Relaxed structures from a DFT study of an O vacancy in amorphous In-Ga oxide (In:Ga = 1:2)

They can include metastable forms and reference structures, such as a clean host or a free molecule. Learned potentials proposed many of the starting structures, and made any amorphous part.

A periodic cell (Ga48In24O107), relaxed in HSE06:
179
Lattice="13.0972 0 0 0 13.0972 0 0 0 13.0972" pbc="T T T"
O 1.037 3.311 0.062
O 10.608 9.397 0.065
O 0.746 6.116 0.165
O 3.14 8.958 0.301
Ga 10.236 11.193 0.295
O 8.354 10.842 0.429
Ga 13.04 1.866 0.557
O 0.727 10.507 0.587
O 11.196 12.764 0.612
In 4.521 0.2 0.843
Ga 2.792 3.464 0.906
O 3.477 5.442 0.867
Ga 8.407 6.085 1.01
O 5.741 11.566 0.953
O 6.691 5.689 1.102
O 6.284 1.467 1.28
O 12.699 8.192 1.255
O 3.159 1.694 1.44
O 0.698 0.515 1.468
Ga 11.103 4.197 1.523
O 11.552 2.431 1.57
O 9.038 7.794 1.64
O 9.354 4.671 1.814
In 10.049 0.992 1.898
Ga 0.063 6.559 1.979
In 1.815 9.166 2.046
Ga 7.067 10.865 2.011
In 12.878 11.796 1.997
In 10.941 8.737 2.285
O 10.978 10.854 2.303
O 6.78 9.084 2.402
O 3.278 12.302 2.353
O 12.55 4.865 2.512
Ga 2.128 0.63 2.639
Ga 3.075 5.804 2.641
O 1.736 7.079 2.607
O 2.493 4.027 2.716
Ga 6.763 2.056 2.912
O 3.592 9.464 3.137
O 8.552 1.627 3.229
O 8.246 11.847 3.237
Ga 8.184 8.253 3.334
O 6.71 3.806 3.381
O 11.719 7.159 3.402
O 0.677 10.295 3.359
Ga 8.374 4.623 3.473
O 4.562 6.341 3.548
O 10.888 0.139 3.643
Ga 3.933 11.187 3.645
O 8.213 6.391 3.764
In 5.194 8.34 3.761
O 5.745 11.182 3.767
Ga 10.05 11.448 3.864
O 0.492 12.836 3.88
O 9.616 9.364 3.972
O 5.908 0.935 4.134
O 0.334 2.618 4.244
O 2.684 1.305 4.254
Ga 13.01 4.401 4.27
Ga 2.28 3.154 4.41
Ga 6.884 12.401 4.426
Ga 12.377 1.075 4.631
O 9.575 3.907 4.588
In 5.388 4.819 4.81
Ga 1.083 11.346 4.821
Ga 9.228 2.1 4.892
O 7.021 8.183 4.859
O 4.087 3.242 4.987
O 1.585 4.837 5.024
Ga 4.329 1.409 5.063
Ga 11.236 6.817 5.121
O 2.923 11.542 5.188
O 10.977 2.104 5.479
O 11.877 5.115 5.525
Ga 7.898 6.637 5.712
O 10.618 11.332 5.673
O 4.851 9.093 5.777
O 7.128 4.976 5.91
O 9.64 7.196 5.959
O 2.048 7.895 6.065
O 11.971 8.22 6.099
In 10.035 9.318 6.247
O 7.3 12.559 6.157
O 8.048 2.053 6.268
Ga 10.771 3.806 6.305
O 4.475 5.946 6.321
O 12.818 0.403 6.376
O 0.591 10.563 6.403
O 4.571 0.303 6.534
Ga 0.515 8.746 6.534
Ga 6.552 9.075 6.546
In 2.469 5.842 6.643
O 8.119 10.068 6.624
Ga 6.522 1.007 6.923
Ga 3.495 8.762 6.901
O 2.284 2.34 7.029
O 5.786 2.69 7.038
Ga 3.372 12.025 6.978
Ga 11.338 12.48 6.964
Ga 7.565 3.658 7.306
O 9.382 4.463 7.317
O 7.097 7.457 7.292
Ga 1.059 1.116 7.514
Ga 7.471 11.448 7.731
O 10.33 0.686 7.791
O 11.811 3.327 7.905
O 3.34 10.351 7.887
O 1.897 12.622 7.899
In 4.012 2.73 8.083
O 6.09 10.237 8.122
O 1.272 5.215 8.242
In 5.48 6.215 8.204
O 3.589 7.525 8.28
O 10.238 9.047 8.361
O 6.685 0.032 8.516
O 11.555 6.038 8.51
O 0.661 8.732 8.475
O 11.876 11.565 8.465
In 0.738 10.98 8.618
O 3.997 4.729 8.701
O 7.025 4.894 8.732
Ga 9.672 5.688 8.657
Ga 11.423 1.757 8.831
Ga 12.712 4.653 8.816
O 7.989 2.604 8.961
O 0.124 1.379 9.136
O 8.728 11.682 9.118
In 8.705 0.735 9.237
In 8.374 7.875 9.159
In 11.836 7.951 9.238
Ga 4.8 10.518 9.408
O 4.118 12.286 9.552
Ga 2.473 4.864 9.681
O 6.404 7.44 9.718
O 4.81 1.852 9.754
In 2.306 8.139 9.792
In 10.464 10.668 9.785
Ga 5.653 0.182 10.213
O 2.366 3.131 10.231
Ga 7.758 3.966 10.156
O 10.379 1.451 10.322
O 9.528 4.702 10.32
O 12.033 9.586 10.534
O 1.549 11.104 10.529
O 13.007 4.006 10.573
O 4.13 9.179 10.581
Ga 0.788 2.125 10.734
O 2.034 6.261 10.715
O 8.713 9.42 10.768
Ga 2.782 12.427 10.824
O 5.92 11.208 10.907
O 7.461 0.37 11.014
O 11.654 6.913 11.158
Ga 5.501 7.899 11.153
O 2.225 0.971 11.342
Ga 3.759 2.15 11.252
In 7.922 11.371 11.281
Ga 10.339 5.719 11.625
O 1.332 8.583 11.614
O 10.057 11.933 11.568
O 6.954 3.666 11.78
O 4.559 6.494 11.761
Ga 10.697 0.686 11.982
O 5.018 0.807 12.004
O 12.502 1.442 11.956
Ga 0.082 4.752 12.272
In 12.39 8.55 12.311
Ga 1.899 10.247 12.296
O 8.932 6.598 12.406
O 3.287 11.557 12.423
O 6.392 8.783 12.49
In 7.213 1.74 12.557
O 4.03 3.408 12.566
In 2.645 6.934 12.665
In 4.903 10.239 12.7
In 5.422 4.948 12.849
In 8.544 8.695 12.764
O 11.379 4.757 12.877
O 9.253 1.369 13.085

A periodic cell (Ga48In24O107), relaxed in r2SCAN:
179
Lattice="13.0972 0 0 0 13.0972 0 0 0 13.0972" pbc="T T T"
O 9.221 1.364 0.025
O 1.016 5.919 0.042
O 10.638 9.404 0.039
O 3.17 9.029 0.289
Ga 10.25 11.174 0.348
Ga 13.012 1.776 0.519
O 0.625 10.367 0.545
O 8.366 10.867 0.512
O 11.189 12.732 0.699
In 4.489 0.058 0.812
Ga 2.709 3.202 0.775
O 3.838 5.9 0.785
O 5.75 11.472 0.925
Ga 8.491 6.076 1.005
O 6.799 5.615 1.196
O 12.587 7.929 1.18
O 6.257 1.392 1.343
Ga 11.148 4.194 1.341
O 0.692 0.407 1.416
O 3.167 1.547 1.458
O 11.557 2.425 1.53
Ga 0.289 6.384 1.702
O 9.106 7.764 1.724
O 9.418 4.649 1.809
In 10.035 0.993 1.931
In 12.814 11.743 2.003
In 1.862 9.134 2.051
Ga 7.05 10.838 2.063
O 2.554 4.064 2.439
O 12.506 4.932 2.426
In 11.03 8.604 2.421
O 10.958 10.73 2.35
O 3.222 12.157 2.36
Ga 3.216 5.833 2.475
O 1.805 7.046 2.52
O 6.821 9.034 2.459
Ga 2.083 0.494 2.636
Ga 6.719 2.037 2.952
O 3.598 9.399 3.193
O 8.511 1.573 3.28
O 0.672 10.248 3.342
O 8.246 11.826 3.273
Ga 8.435 4.614 3.429
Ga 8.219 8.201 3.405
O 6.763 3.783 3.474
O 10.931 0.075 3.617
O 4.614 6.294 3.55
Ga 3.932 11.128 3.694
O 5.752 11.183 3.747
O 11.801 7.255 3.76
In 5.223 8.282 3.769
O 8.307 6.352 3.899
Ga 10.043 11.41 3.885
O 0.502 12.803 3.87
O 0.273 2.648 4.108
Ga 2.236 3.179 4.14
O 9.602 9.328 4.09
O 5.847 0.943 4.19
O 2.607 1.313 4.199
Ga 12.909 4.449 4.18
Ga 6.875 12.415 4.435
Ga 12.385 1.063 4.604
O 9.518 3.891 4.664
In 5.39 4.768 4.811
O 1.549 4.858 4.774
Ga 1.069 11.306 4.818
Ga 9.163 2.08 4.933
O 4.002 3.257 4.855
O 7.018 8.1 4.948
Ga 4.223 1.426 5.064
O 2.907 11.534 5.216
O 10.944 2.04 5.436
Ga 11.224 6.815 5.391
O 11.885 5.064 5.58
O 10.599 11.347 5.702
Ga 7.91 6.617 5.812
O 4.843 9.141 5.754
O 6.974 5.073 6.146
O 2.037 7.905 6.077
O 4.379 5.932 6.24
O 9.604 7.171 6.217
O 7.248 12.628 6.164
O 8.013 2.073 6.338
Ga 10.776 3.725 6.29
In 9.931 9.363 6.297
O 12.823 0.417 6.373
In 2.372 5.802 6.425
O 0.522 10.559 6.388
O 8.011 10.179 6.496
O 4.485 0.359 6.571
O 11.917 8.14 6.572
Ga 0.512 8.753 6.614
Ga 6.518 9.108 6.558
Ga 6.433 1.052 6.918
Ga 3.515 8.752 6.9
O 2.244 2.323 7.031
O 5.712 2.759 7.014
Ga 3.324 12.037 7.018
Ga 11.327 12.516 6.968
O 9.366 4.406 7.308
Ga 7.527 3.667 7.372
O 7.031 7.538 7.475
Ga 1.02 1.122 7.578
Ga 7.452 11.508 7.724
O 10.34 0.738 7.8
O 11.831 3.253 7.859
O 3.36 10.349 7.899
O 1.843 12.604 7.946
In 5.473 6.111 8.048
In 3.942 2.669 8.127
O 1.378 5.173 8.135
O 6.134 10.232 8.187
O 3.77 7.565 8.295
O 11.62 5.91 8.424
O 9.919 9.164 8.387
O 6.629 0.071 8.512
O 0.732 8.785 8.514
O 11.835 11.593 8.484
Ga 12.83 4.57 8.679
O 4.131 4.676 8.739
Ga 9.823 5.381 8.747
In 0.682 10.967 8.681
Ga 11.458 1.737 8.911
O 7.161 5.104 8.866
O 7.837 2.654 8.989
In 11.588 7.905 9.069
O 8.701 11.756 9.102
In 8.668 0.8 9.19
O 0.16 1.429 9.234
In 8.036 8.251 9.352
Ga 4.797 10.566 9.414
O 4.089 12.323 9.546
Ga 2.571 4.9 9.627
O 9.633 6.942 9.738
In 2.374 8.195 9.736
O 4.863 1.881 9.781
In 10.411 10.723 9.819
Ga 5.655 0.197 10.239
O 2.43 3.165 10.182
Ga 7.738 3.99 10.238
O 10.308 1.506 10.326
O 9.58 4.475 10.398
O 11.952 9.479 10.413
O 13.04 4.05 10.475
O 2.044 6.295 10.621
O 4.24 9.175 10.568
O 1.511 11.151 10.595
Ga 2.757 12.477 10.833
Ga 0.822 2.26 10.899
Ga 5.837 7.882 10.857
O 8.74 9.618 10.911
O 5.923 11.292 10.912
O 7.473 0.451 11.016
O 11.952 6.772 11.178
Ga 3.805 2.214 11.266
O 2.275 1.029 11.377
Ga 10.244 5.905 11.439
O 4.772 6.497 11.426
In 7.915 11.501 11.406
O 1.394 8.6 11.592
O 10.072 11.988 11.611
O 6.928 3.699 11.846
O 12.433 1.361 11.931
Ga 12.984 5.283 11.86
Ga 10.646 0.717 11.98
O 5.052 0.859 12.042
In 12.43 8.651 12.277
Ga 1.925 10.274 12.322
O 8.909 6.668 12.415
O 3.318 11.598 12.431
In 2.824 7.015 12.497
O 6.43 8.704 12.464
In 7.157 1.759 12.617
O 4.019 3.501 12.597
In 4.927 10.146 12.625
O 11.341 4.891 12.769
In 5.497 5.084 12.828
In 8.543 8.743 12.859
O 1.082 3.055 12.956

A periodic cell (Ga48In24O107), relaxed in HSE06:
179
Lattice="13.0972 0 0 0 13.0972 0 0 0 13.0972" pbc="T T T"
O 9.23 1.357 0.029
O 1.005 5.912 0.02
O 10.642 9.432 0.003
O 3.18 9.012 0.271
Ga 10.248 11.185 0.324
Ga 13.009 1.763 0.525
O 8.369 10.877 0.505
O 0.645 10.336 0.563
O 11.187 12.72 0.712
In 4.511 0.075 0.826
Ga 2.709 3.195 0.78
O 3.826 5.888 0.777
O 5.749 11.478 0.934
Ga 8.493 6.101 1.015
O 12.483 7.866 1.136
O 6.81 5.608 1.166
O 6.268 1.411 1.335
O 0.682 0.396 1.431
Ga 11.143 4.199 1.352
O 3.164 1.54 1.455
O 11.557 2.43 1.53
Ga 0.282 6.389 1.673
O 9.105 7.791 1.727
O 9.423 4.678 1.819
In 10.052 0.992 1.93
In 1.913 9.148 2.043
In 12.829 11.719 1.993
Ga 7.053 10.845 2.068
O 2.553 4.072 2.439
O 12.489 4.959 2.439
In 11.03 8.601 2.44
O 10.986 10.718 2.371
O 3.244 12.172 2.363
Ga 3.211 5.842 2.463
O 1.799 7.063 2.475
O 6.821 9.048 2.482
Ga 2.085 0.488 2.635
Ga 6.735 2.045 2.947
O 3.635 9.405 3.178
O 8.528 1.591 3.265
O 0.72 10.258 3.316
O 8.25 11.829 3.279
Ga 8.434 4.623 3.432
Ga 8.221 8.213 3.413
O 6.764 3.792 3.463
O 10.919 0.085 3.629
O 4.598 6.303 3.553
Ga 3.945 11.133 3.688
O 5.758 11.203 3.748
O 11.835 7.327 3.815
In 5.234 8.279 3.776
O 8.304 6.362 3.891
Ga 10.054 11.414 3.885
O 0.495 12.8 3.879
O 0.274 2.653 4.111
Ga 2.242 3.182 4.133
O 9.596 9.337 4.095
O 5.862 0.951 4.178
O 2.616 1.322 4.188
Ga 12.912 4.45 4.182
Ga 6.883 12.421 4.441
Ga 12.386 1.065 4.612
O 9.514 3.896 4.662
O 4.013 3.256 4.836
In 5.383 4.773 4.798
O 1.547 4.852 4.784
Ga 1.075 11.298 4.806
Ga 9.167 2.088 4.924
O 7.02 8.096 4.952
Ga 4.236 1.43 5.052
O 2.909 11.522 5.201
O 10.943 2.055 5.434
Ga 11.247 6.836 5.421
O 11.876 5.071 5.57
O 10.595 11.34 5.71
Ga 7.911 6.617 5.807
O 4.847 9.114 5.756
O 6.972 5.071 6.118
O 2.036 7.897 6.107
O 4.36 5.893 6.246
O 9.606 7.194 6.194
O 7.248 12.629 6.17
O 8.004 2.076 6.317
Ga 10.771 3.735 6.287
In 9.896 9.374 6.292
O 12.814 0.429 6.387
In 2.361 5.801 6.427
O 0.511 10.555 6.365
O 4.493 0.344 6.54
O 7.989 10.185 6.487
Ga 0.522 8.764 6.648
Ga 6.514 9.098 6.568
O 11.934 8.117 6.658
Ga 6.437 1.046 6.925
Ga 3.52 8.753 6.909
O 5.71 2.743 7.018
Ga 3.329 12.034 6.991
Ga 11.334 12.501 6.975
O 2.268 2.307 7.066
O 9.357 4.414 7.301
Ga 7.519 3.664 7.354
O 7.024 7.524 7.472
Ga 1.031 1.113 7.585
Ga 7.45 11.507 7.728
O 10.346 0.719 7.807
O 11.814 3.261 7.868
O 3.406 10.366 7.879
O 1.846 12.587 7.924
In 5.457 6.106 8.036
In 3.959 2.679 8.139
O 1.371 5.167 8.135
O 6.15 10.225 8.201
O 3.799 7.578 8.301
O 11.604 5.892 8.448
O 9.873 9.168 8.375
O 6.628 0.069 8.518
O 0.813 8.849 8.523
O 11.841 11.575 8.49
Ga 12.826 4.565 8.686
O 4.121 4.676 8.743
In 0.691 10.984 8.692
O 7.121 5.071 8.845
Ga 9.812 5.354 8.758
Ga 11.459 1.732 8.9
O 7.849 2.644 8.969
In 11.515 7.89 9.031
O 8.705 11.764 9.098
In 8.673 0.796 9.195
O 0.16 1.437 9.23
In 8.014 8.243 9.361
Ga 4.806 10.572 9.414
Ga 2.562 4.896 9.627
O 4.087 12.318 9.575
O 9.605 6.93 9.718
In 2.4 8.203 9.743
O 4.852 1.875 9.79
In 10.403 10.712 9.812
Ga 5.651 0.196 10.248
O 2.428 3.176 10.212
Ga 7.705 3.971 10.22
O 10.311 1.508 10.316
O 9.538 4.479 10.407
O 11.912 9.421 10.379
O 13.049 4.05 10.478
O 2.089 6.315 10.609
O 4.244 9.185 10.567
O 1.495 11.167 10.611
Ga 0.826 2.256 10.905
Ga 5.841 7.897 10.881
O 8.737 9.631 10.904
O 5.932 11.296 10.919
Ga 2.761 12.47 10.861
O 7.473 0.45 11.021
O 11.922 6.743 11.182
Ga 3.803 2.211 11.277
O 2.276 1.029 11.373
Ga 10.221 5.896 11.445
In 7.918 11.503 11.392
O 4.794 6.507 11.453
O 1.378 8.595 11.59
O 10.075 11.997 11.597
O 6.91 3.677 11.831
O 12.43 1.359 11.937
Ga 12.948 5.266 11.869
Ga 10.642 0.725 11.97
O 5.048 0.851 12.048
In 12.407 8.616 12.25
Ga 1.917 10.257 12.318
O 8.923 6.695 12.43
O 3.31 11.575 12.441
In 2.825 7.005 12.493
O 6.441 8.737 12.471
In 7.172 1.756 12.616
O 4.024 3.49 12.612
In 4.93 10.16 12.63
O 11.318 4.861 12.767
In 5.492 5.076 12.829
In 8.557 8.763 12.85
O 1.082 3.036 12.973
